Relaxed surfaces of HgPb26 (Fm-3m)

Miller indices refer to the conventional cell with roughly a = 14.9 Å. A slab's termination, or an adsorbate's site, needn't be the most stable one. Unless it was free, the lattice is the bulk crystal's, which may come from another functional.

A (111) slab (2 Hg and 52 Pb atoms), relaxed in r2SCAN with the first 18 atoms held:
54
Lattice="10.5698 0 0 -5.2849 9.1537 0 0 0 28.8142" pbc="T T F"
Pb 1.76 1.016 12.974
Pb 5.285 1.009 12.969
Pb 8.81 1.016 12.974
Pb 0 4.072 12.969
Pb 3.517 4.072 12.969
Pb 7.053 4.072 12.969
Pb -1.758 7.118 12.969
Pb 1.758 7.118 12.969
Pb 5.285 7.121 12.974
Hg 0 0 15.848
Pb 3.52 0 15.848
Pb 7.049 0 15.848
Pb -1.76 3.049 15.848
Pb 1.76 3.049 15.848
Pb -3.525 6.105 15.848
Pb 0 6.102 15.84
Pb 3.525 6.105 15.848
Pb 5.285 3.051 15.857
Hg 5.285 3.051 6.973
Pb 0 0 7.249
Pb 0 6.102 7.247
Pb 3.504 0.015 7.266
Pb 7.065 0.015 7.266
Pb 1.766 3.027 7.266
Pb 8.804 3.027 7.266
Pb 3.546 6.111 7.266
Pb 7.024 6.111 7.266
Pb 0 2.032 10
Pb -1.774 5.078 9.951
Pb 1.774 5.078 9.951
Pb -3.525 8.138 10
Pb 3.525 8.138 10
Pb 0 8.151 9.951
Pb 3.502 2.022 10.05
Pb 7.068 2.022 10.05
Pb 5.285 5.11 10.05
Pb 0 2.017 18.844
Pb -1.782 5.074 18.85
Pb 1.782 5.074 18.85
Pb -3.538 8.145 18.844
Pb 3.538 8.145 18.844
Pb 0 8.16 18.85
Pb 3.534 2.04 18.861
Pb 7.036 2.04 18.861
Pb 5.285 5.073 18.861
Pb 1.754 1.013 21.622
Pb 5.285 1.04 21.609
Pb 8.816 1.013 21.622
Pb 0 4.022 21.552
Pb 3.543 4.057 21.609
Pb 7.027 4.057 21.609
Pb -1.802 7.143 21.552
Pb 1.802 7.143 21.552
Pb 5.285 7.129 21.622

A (111) slab (2 Hg and 52 Pb atoms), relaxed in r2SCAN:
54
Lattice="10.5698 0 0 -5.2849 9.1537 0 0 0 28.8092" pbc="T T F"
Pb 5.285 1.053 7.181
Pb 0 4.041 7.236
Pb 3.555 4.05 7.181
Pb 7.015 4.05 7.181
Pb -1.785 7.133 7.236
Pb 1.785 7.133 7.236
Pb 1.773 1.023 7.31
Pb 8.797 1.023 7.31
Pb 5.285 7.107 7.31
Pb 5.285 3.051 9.942
Pb 0 6.102 9.934
Pb 3.52 0.005 9.976
Pb 7.05 0.005 9.976
Pb 1.764 3.046 9.976
Pb 8.806 3.046 9.976
Pb 3.529 6.103 9.976
Pb 7.041 6.103 9.976
Hg 0 0 10.093
Pb 0 2.019 12.882
Pb -3.536 8.144 12.882
Pb 3.536 8.144 12.882
Pb 3.518 2.031 12.973
Pb 7.052 2.031 12.973
Pb -1.75 5.092 13.025
Pb 1.75 5.092 13.025
Pb 5.285 5.091 12.973
Pb 0 8.123 13.025
Pb 1.75 1.01 15.784
Pb 5.285 1.011 15.836
Pb 8.82 1.01 15.784
Pb 3.518 4.071 15.836
Pb 7.052 4.071 15.836
Pb 5.285 7.134 15.784
Pb 0 4.083 15.927
Pb -1.749 7.112 15.927
Pb 1.749 7.112 15.927
Hg 0 6.102 18.716
Pb 3.529 0 18.833
Pb 7.041 0 18.833
Pb -1.764 3.056 18.833
Pb 1.764 3.056 18.833
Pb -3.52 6.098 18.833
Pb 3.52 6.098 18.833
Pb 0 0 18.875
Pb 5.285 3.051 18.868
Pb -1.773 5.079 21.499
Pb 1.773 5.079 21.499
Pb 0 8.149 21.499
Pb 0 2.061 21.573
Pb 3.555 2.052 21.629
Pb 7.015 2.052 21.629
Pb 5.285 5.049 21.629
Pb -3.5 8.123 21.573
Pb 3.5 8.123 21.573

A (100) slab (2 Hg and 52 Pb atoms), relaxed in r2SCAN with the first 18 atoms held:
54
Lattice="10.5698 0 0 0 10.5698 0 0 0 26.8814" pbc="T T F"
Pb 1.758 1.758 12.197
Pb 5.285 1.765 12.197
Pb 8.812 1.758 12.197
Pb 1.765 5.285 12.197
Hg 5.285 5.285 12.197
Pb 8.805 5.285 12.197
Pb 1.758 8.812 12.197
Pb 5.285 8.805 12.197
Pb 8.812 8.812 12.197
Pb 0 0 14.684
Pb 3.517 0 14.684
Pb 7.053 0 14.684
Pb 0 3.517 14.684
Pb 3.525 3.525 14.687
Pb 7.045 3.525 14.687
Pb 3.525 7.045 14.687
Pb 7.045 7.045 14.687
Pb 0 7.053 14.684
Pb 1.775 1.775 7.239
Pb 8.795 1.775 7.239
Pb 1.775 8.795 7.239
Pb 8.795 8.795 7.239
Pb 5.285 1.757 7.254
Pb 1.757 5.285 7.254
Pb 5.285 5.285 7.271
Pb 8.813 5.285 7.254
Pb 5.285 8.813 7.254
Pb 0 0 9.499
Pb 3.52 0 9.538
Pb 7.05 0 9.538
Pb 0 3.52 9.538
Pb 0 7.05 9.538
Pb 3.536 3.536 9.562
Pb 7.034 3.536 9.562
Pb 3.536 7.034 9.562
Pb 7.034 7.034 9.562
Pb 1.785 1.785 17.31
Pb 5.285 1.792 17.295
Pb 8.785 1.785 17.31
Pb 1.792 5.285 17.295
Pb 5.285 5.285 17.319
Pb 8.777 5.285 17.295
Pb 1.785 8.785 17.31
Pb 5.285 8.777 17.295
Pb 8.785 8.785 17.31
Pb 3.555 0 19.565
Pb 7.015 0 19.565
Pb 3.533 3.533 19.611
Pb 7.037 3.533 19.611
Pb 0 3.555 19.565
Pb 0 7.015 19.565
Pb 3.533 7.037 19.611
Pb 7.037 7.037 19.611
Hg 0 0 20.256

A (211) slab (4 Hg and 104 Pb atoms), relaxed in r2SCAN:
108
Lattice="10.5698 0 0 0 25.8907 0 0 0 25.6156" pbc="T T F"
Pb 3.567 2.901 7.407
Pb 7.003 2.901 7.407
Pb 0 11.504 7.441
Pb 0 20.225 7.423
Pb 3.529 20.158 7.407
Pb 7.041 20.158 7.407
Pb 0 2.815 7.467
Pb 3.57 11.427 7.506
Pb 6.999 11.427 7.506
Hg 5.285 8.646 8.208
Pb 1.765 17.418 8.241
Pb 5.285 17.409 8.24
Pb 8.805 17.418 8.241
Pb 5.285 0.155 8.282
Pb 1.748 8.784 8.345
Pb 8.822 8.784 8.345
Pb 1.832 0.171 8.378
Pb 8.738 0.171 8.378
Pb 3.494 14.412 9.136
Pb 7.076 14.412 9.136
Pb 0 14.45 9.121
Pb 0 5.767 9.176
Pb 3.566 5.898 9.152
Pb 7.004 5.898 9.152
Pb 3.531 23.064 9.173
Pb 7.039 23.064 9.173
Pb 0 23.045 9.253
Pb 5.285 2.977 10.234
Pb 1.772 20.182 10.223
Pb 5.285 20.184 10.209
Pb 8.798 20.182 10.223
Pb 1.765 2.898 10.261
Pb 8.805 2.898 10.261
Pb 1.766 11.578 10.251
Pb 5.285 11.598 10.33
Pb 8.803 11.578 10.251
Pb 0 8.684 11.226
Pb 0 17.309 11.16
Pb 3.531 17.308 11.197
Pb 7.039 17.308 11.197
Pb 3.528 0.076 11.261
Pb 7.042 0.076 11.261
Hg 0 0.082 11.403
Pb 3.495 8.702 11.351
Pb 7.075 8.702 11.351
Pb 1.796 5.762 12.1
Pb 5.285 5.825 12.107
Pb 8.773 5.762 12.1
Pb 5.285 14.436 12.112
Pb 1.753 14.453 12.131
Pb 8.817 14.453 12.131
Pb 1.762 23.02 12.149
Pb 5.285 23.035 12.111
Pb 8.808 23.02 12.149
Pb 0 2.825 13.504
Pb 3.532 2.808 13.485
Pb 7.038 2.808 13.485
Pb 0 11.435 13.508
Pb 3.488 11.498 13.516
Pb 7.081 11.498 13.516
Pb 0 20.116 13.505
Pb 3.523 20.131 13.467
Pb 7.047 20.131 13.467
Hg 5.285 17.179 14.213
Pb 1.79 8.558 14.264
Pb 8.78 8.558 14.264
Pb 5.285 8.577 14.39
Pb 1.757 17.185 14.355
Pb 8.813 17.185 14.355
Pb 1.754 25.843 14.419
Pb 8.816 25.843 14.419
Pb 5.285 25.842 14.456
Pb 0 5.663 15.286
Pb 3.518 5.682 15.365
Pb 7.051 5.682 15.365
Pb 0 14.283 15.382
Pb 3.52 14.362 15.355
Pb 7.05 14.362 15.355
Pb 0 22.967 15.406
Pb 3.513 22.969 15.393
Pb 7.057 22.969 15.393
Pb 5.285 11.494 16.439
Pb 1.754 20.088 16.443
Pb 5.285 20.106 16.363
Pb 8.816 20.088 16.443
Pb 1.791 2.849 16.48
Pb 5.285 2.81 16.495
Pb 8.779 2.849 16.48
Pb 1.719 11.362 16.463
Pb 8.851 11.362 16.463
Pb 3.453 17.09 17.237
Pb 7.117 17.09 17.237
Pb 3.537 8.476 17.271
Pb 7.033 8.476 17.271
Pb 0 17.106 17.333
Hg 0 8.614 17.408
Pb 0 25.742 17.375
Pb 3.52 25.733 17.374
Pb 7.05 25.733 17.374
Pb 1.715 5.834 18.11
Pb 8.855 5.834 18.11
Pb 5.285 14.446 18.148
Pb 5.285 5.756 18.175
Pb 1.718 14.36 18.209
Pb 8.852 14.36 18.209
Pb 5.285 22.926 18.193
Pb 1.756 22.993 18.209
Pb 8.814 22.993 18.209

A (331) slab (3 Hg and 78 Pb atoms), relaxed in r2SCAN:
81
Lattice="10.5698 0 0 5.2849 23.0364 0 0 0 23.58" pbc="T T F"
Pb 5.284 12.639 7.301
Pb 10.575 20.313 7.321
Pb 10.57 4.845 7.419
Pb 3.534 4.852 7.44
Pb 7.022 4.858 7.441
Pb 8.777 12.603 7.368
Pb 12.36 12.602 7.369
Pb 7.068 20.406 7.47
Pb 14.082 20.416 7.472
Hg 10.57 0.137 8.332
Pb 3.541 15.271 8.31
Pb 7.026 15.269 8.309
Pb 10.566 15.27 8.326
Pb 1.773 7.481 8.438
Pb 8.781 7.48 8.435
Pb 5.275 7.528 8.503
Pb 8.831 22.953 8.501
Pb 12.302 22.958 8.497
Pb 8.809 18.255 9.361
Pb 12.339 18.262 9.362
Pb 3.53 10.498 9.48
Pb 7.06 10.499 9.478
Pb 10.574 10.488 9.473
Pb 5.286 18.322 9.462
Pb 1.743 2.786 9.565
Pb 5.281 2.829 9.602
Pb 8.823 2.804 9.569
Pb 5.286 13.356 10.531
Pb 8.79 13.364 10.583
Pb 12.347 13.364 10.578
Pb 10.574 21.056 10.629
Pb 3.504 5.673 10.705
Pb 7.039 5.68 10.709
Pb 10.561 5.653 10.663
Pb 7.072 21.057 10.76
Pb 14.058 21.057 10.752
Pb 10.573 16.14 11.609
Pb 7.036 16.173 11.701
Pb 14.111 16.168 11.696
Hg 5.285 8.487 11.79
Pb 8.818 8.486 11.787
Pb 12.322 8.489 11.793
Pb 3.534 0.801 11.879
Pb 7.028 0.806 11.884
Pb 10.566 0.834 11.971
Pb 8.782 18.953 12.82
Pb 12.366 18.954 12.828
Pb 3.531 11.294 12.871
Pb 7.066 11.301 12.875
Pb 10.578 11.322 12.917
Pb 1.78 3.61 12.997
Pb 5.284 3.618 13.049
Pb 8.792 3.61 13.002
Pb 5.28 18.955 12.951
Pb 5.289 14.146 13.978
Pb 8.827 14.189 14.015
Pb 12.317 14.17 14.011
Pb 3.51 6.475 14.102
Pb 7.04 6.476 14.1
Pb 10.566 6.486 14.107
Pb 10.569 21.688 14.118
Pb 14.085 21.748 14.218
Pb 7.046 21.756 14.219
Pb 5.295 9.446 15.077
Pb 8.797 9.493 15.142
Pb 12.358 9.494 15.145
Pb 7.024 17.058 15.079
Pb 14.122 17.052 15.083
Hg 10.57 16.837 15.248
Pb 3.544 1.705 15.271
Pb 7.029 1.704 15.27
Pb 10.573 1.705 15.254
Pb 3.548 12.116 16.139
Pb 7.036 12.122 16.14
Pb 8.786 19.604 16.11
Pb 12.342 19.594 16.108
Pb 1.793 4.372 16.212
Pb 8.78 4.372 16.211
Pb 10.57 12.129 16.16
Pb 5.285 4.335 16.278
Pb 5.28 19.698 16.259
